Relaxed structures: R-3 CaSnF6(01-12) on F-43m SiC(111)B

2 cells of CaSnF6(01-12) on 8 of SiC(111)B, with [01-1-1] along [10-1]; the film is strained by +4.5% and +2.9% in the plane and +0.3% along its normal. The learned potential PET-MAD placed the film on the substrate, for up to three pairs of terminations. DFT then relaxed up to 6 Å on each side of the interface, with the rest of the substrate held and the rest of the film rigid, and the same atoms of each slab alone.

The strained slab of R-3 CaSnF6(01-12) alone (10 Ca, 60 F and 10 Sn atoms), relaxed in r2SCAN+rVV10:
80
Lattice="6.1523 0 0 0 10.6561 0 0 0 33.6" pbc="T T F"
F 4.383 2.66 7.192
F 4.383 7.988 7.192
F 6.123 4.502 8.493
F 3.307 4.926 8.544
F 6.123 9.83 8.493
F 3.307 10.254 8.544
Sn 4.519 3.404 8.944
Sn 4.519 8.732 8.944
Ca 1.46 0.73 9.077
Ca 1.46 6.058 9.077
F 5.789 1.959 9.482
F 2.887 2.393 9.5
F 5.789 7.287 9.482
F 2.887 7.722 9.5
F 4.682 4.047 10.813
F 4.682 9.375 10.813
F 1.652 5.248 11.113
F 1.652 10.576 11.113
F 3.525 1.6 12.393
F 0.735 2.186 12.425
F 3.525 6.928 12.393
F 0.735 7.514 12.425
Sn 1.873 0.651 12.928
Ca 4.947 3.317 12.929
Sn 1.873 5.979 12.928
Ca 4.947 8.645 12.929
F 2.984 4.421 13.456
F 0.204 5.051 13.483
F 2.984 9.749 13.456
F 0.204 10.379 13.483
F 2.178 1.407 14.731
F 2.178 6.736 14.731
F 5.347 2.558 14.999
F 5.347 7.886 14.999
F 1.165 4.244 16.248
F 1.165 9.572 16.248
F 4.537 4.874 16.276
F 4.537 10.202 16.276
Ca 2.57 0.653 16.802
Sn 5.648 3.315 16.802
Ca 2.57 5.981 16.802
Sn 5.648 8.643 16.802
F 0.607 1.757 17.329
F 0.607 7.086 17.329
F 3.98 2.387 17.357
F 3.98 7.715 17.357
F 5.953 4.072 18.605
F 5.953 9.4 18.605
F 2.97 5.222 18.873
F 2.97 10.55 18.873
F 4.941 1.58 20.122
F 4.941 6.908 20.122
F 2.16 2.21 20.15
F 2.16 7.538 20.15
Sn 3.271 0.651 20.676
Ca 0.193 3.317 20.677
Sn 3.271 5.979 20.676
Ca 0.193 8.645 20.677
F 4.41 4.443 21.187
F 1.616 5.032 21.219
F 4.41 9.771 21.187
F 1.616 10.36 21.219
F 3.495 1.394 22.491
F 3.495 6.722 22.491
F 0.469 2.585 22.802
F 0.469 7.913 22.802
F 2.267 4.253 24.089
F 5.506 4.682 24.12
F 2.267 9.581 24.089
F 5.506 10.01 24.12
Ca 3.688 0.59 24.524
Ca 3.688 5.918 24.524
Sn 0.634 3.245 24.668
Sn 0.634 8.573 24.668
F 1.855 1.731 25.093
F 5.185 2.142 25.134
F 1.855 7.059 25.093
F 5.185 7.47 25.134
F 0.787 4.041 26.403
F 0.787 9.369 26.403

The interface (72 C, 10 Ca, 60 F, 72 Si and 10 Sn atoms), relaxed in r2SCAN+rVV10:
224
Lattice="6.1523 0 0 0 10.6561 0 0 0 56" pbc="T T F"
Si 0.001 0.042 6.926
Si 1.499 2.637 6.924
Si 4.652 2.639 6.925
Si 3.078 5.37 6.926
Si 1.576 7.967 6.925
Si 4.576 7.965 6.924
C 1.515 0.898 7.208
C 4.641 0.9 7.211
C 0.001 3.517 7.21
C 3.075 3.548 7.167
C 1.565 6.228 7.211
C 4.591 6.226 7.208
C 3.077 8.845 7.21
C 6.151 8.876 7.167
Si 1.546 0.883 9.09
Si 4.609 0.883 9.091
Si 0 3.559 9.09
Si 1.532 6.211 9.091
Si 4.622 6.211 9.09
Si 3.077 8.887 9.09
Si 3.076 3.551 9.176
Si 0 8.879 9.176
C 0.001 1.776 9.746
C 3.077 1.772 9.726
C 1.535 4.441 9.727
C 4.616 4.441 9.726
C 0.001 7.1 9.726
C 3.077 7.104 9.746
C 1.54 9.769 9.726
C 4.612 9.769 9.727
Si 0 1.776 11.625
Si 3.076 1.776 11.625
Si 1.538 4.44 11.625
Si 4.614 4.44 11.625
Si 0 7.104 11.625
Si 3.076 7.104 11.625
Si 1.538 9.768 11.625
Si 4.614 9.768 11.625
C 0 0 12.253
C 3.076 0 12.253
C 1.538 2.664 12.253
C 4.614 2.664 12.253
C 0 5.328 12.253
C 3.076 5.328 12.253
C 1.538 7.992 12.253
C 4.614 7.992 12.253
Si 0 0 14.136
Si 3.076 0 14.136
Si 1.538 2.664 14.136
Si 4.614 2.664 14.136
Si 0 5.328 14.136
Si 3.076 5.328 14.136
Si 1.538 7.992 14.136
Si 4.614 7.992 14.136
C 1.538 0.888 14.764
C 4.614 0.888 14.764
C 0 3.552 14.764
C 3.076 3.552 14.764
C 1.538 6.216 14.764
C 4.614 6.216 14.764
C 0 8.88 14.764
C 3.076 8.88 14.764
Si 1.538 0.888 16.648
Si 4.614 0.888 16.648
Si 0 3.552 16.648
Si 3.076 3.552 16.648
Si 1.538 6.216 16.648
Si 4.614 6.216 16.648
Si 0 8.88 16.648
Si 3.076 8.88 16.648
C 0 1.776 17.276
C 3.076 1.776 17.276
C 1.538 4.44 17.276
C 4.614 4.44 17.276
C 0 7.104 17.276
C 3.076 7.104 17.276
C 1.538 9.768 17.276
C 4.614 9.768 17.276
Si 0 1.776 19.16
Si 3.076 1.776 19.16
Si 1.538 4.44 19.16
Si 4.614 4.44 19.16
Si 0 7.104 19.16
Si 3.076 7.104 19.16
Si 1.538 9.768 19.16
Si 4.614 9.768 19.16
C 0 0 19.788
C 3.076 0 19.788
C 1.538 2.664 19.788
C 4.614 2.664 19.788
C 0 5.328 19.788
C 3.076 5.328 19.788
C 1.538 7.992 19.788
C 4.614 7.992 19.788
Si 0 0 21.671
Si 3.076 0 21.671
Si 1.538 2.664 21.671
Si 4.614 2.664 21.671
Si 0 5.328 21.671
Si 3.076 5.328 21.671
Si 1.538 7.992 21.671
Si 4.614 7.992 21.671
C 1.538 0.888 22.299
C 4.614 0.888 22.299
C 0 3.552 22.299
C 3.076 3.552 22.299
C 1.538 6.216 22.299
C 4.614 6.216 22.299
C 0 8.88 22.299
C 3.076 8.88 22.299
Si 1.518 0.896 24.196
Si 4.636 0.896 24.196
Si 0.001 3.541 24.175
Si 3.077 3.544 24.19
Si 1.518 6.224 24.197
Si 4.636 6.224 24.197
Si 0.001 8.869 24.175
Si 3.077 8.872 24.19
C 3.078 1.745 24.818
C 1.531 4.436 24.767
C 4.623 4.436 24.768
C 3.078 7.073 24.818
C 1.531 9.765 24.767
C 4.623 9.764 24.768
C 0.001 1.81 24.896
C 0.001 7.138 24.897
Si 1.439 4.492 26.625
Si 4.715 4.493 26.627
Si 1.439 9.82 26.625
Si 4.715 9.821 26.627
Si 3.077 1.653 26.692
Si 3.077 6.981 26.693
Si 0.001 1.789 26.908
Si 0.001 7.117 26.909
C 0.002 0.015 27.316
C 3.077 5.208 27.297
C 0.002 5.344 27.316
C 3.077 10.537 27.297
C 1.635 2.719 27.379
C 4.519 2.718 27.382
C 1.635 8.047 27.379
C 4.519 8.046 27.383
Si 3.076 3.583 28.167
Si 3.076 8.912 28.167
F 3.087 3.75 29.863
F 3.086 9.081 29.864
F 4.52 1.135 30.598
F 1.756 1.31 30.583
F 4.518 6.467 30.595
F 1.754 6.639 30.585
Ca 6.131 2.672 31.009
Ca 6.13 8.001 31.01
Sn 3.054 0 31.283
Sn 3.054 5.329 31.282
F 1.469 4.234 31.759
F 1.467 9.565 31.759
F 4.479 4.068 31.896
F 4.476 9.395 31.9
F 3.141 0.852 33.044
F 3.142 6.179 33.044
F 0.234 1.899 33.13
F 0.234 7.227 33.13
F 2.17 3.469 34.469
F 2.17 8.798 34.469
F 5.539 4.082 34.567
F 5.539 9.411 34.567
Sn 0.512 2.516 35.002
Ca 3.586 5.183 35.002
Sn 0.512 7.844 35.002
Ca 3.586 10.511 35.002
F 1.624 0.959 35.529
F 1.624 6.287 35.529
F 4.996 1.588 35.557
F 4.996 6.916 35.557
F 0.817 3.273 36.805
F 0.817 8.601 36.805
F 3.986 4.423 37.073
F 3.986 9.751 37.073
F 5.957 0.782 38.322
F 3.176 1.411 38.35
F 5.957 6.11 38.322
F 3.176 6.739 38.35
Ca 1.209 2.518 38.876
Sn 4.288 5.18 38.876
Ca 1.209 7.847 38.876
Sn 4.288 10.508 38.876
F 5.399 3.623 39.403
F 2.619 4.252 39.431
F 5.399 8.951 39.403
F 2.619 9.58 39.431
F 4.593 0.609 40.679
F 4.593 5.937 40.679
F 1.609 1.759 40.947
F 1.609 7.087 40.947
F 3.58 3.446 42.196
F 0.799 4.075 42.224
F 3.58 8.774 42.196
F 0.799 9.403 42.224
Sn 1.911 2.516 42.75
Ca 4.984 5.183 42.75
Sn 1.911 7.844 42.75
Ca 4.984 10.511 42.75
F 3.05 0.98 43.261
F 0.255 1.569 43.292
F 3.05 6.308 43.261
F 0.255 6.897 43.292
F 2.134 3.259 44.565
F 2.134 8.587 44.565
F 5.26 4.45 44.875
F 5.26 9.779 44.875
F 0.906 0.79 46.163
F 4.146 1.219 46.194
F 0.906 6.118 46.163
F 4.146 6.547 46.194
Ca 2.327 2.455 46.598
Ca 2.327 7.783 46.598
Sn 5.426 5.111 46.742
Sn 5.426 10.439 46.742
F 0.494 3.596 47.166
F 3.825 4.007 47.208
F 0.494 8.924 47.166
F 3.825 9.335 47.208
F 5.578 0.578 48.477
F 5.578 5.906 48.477
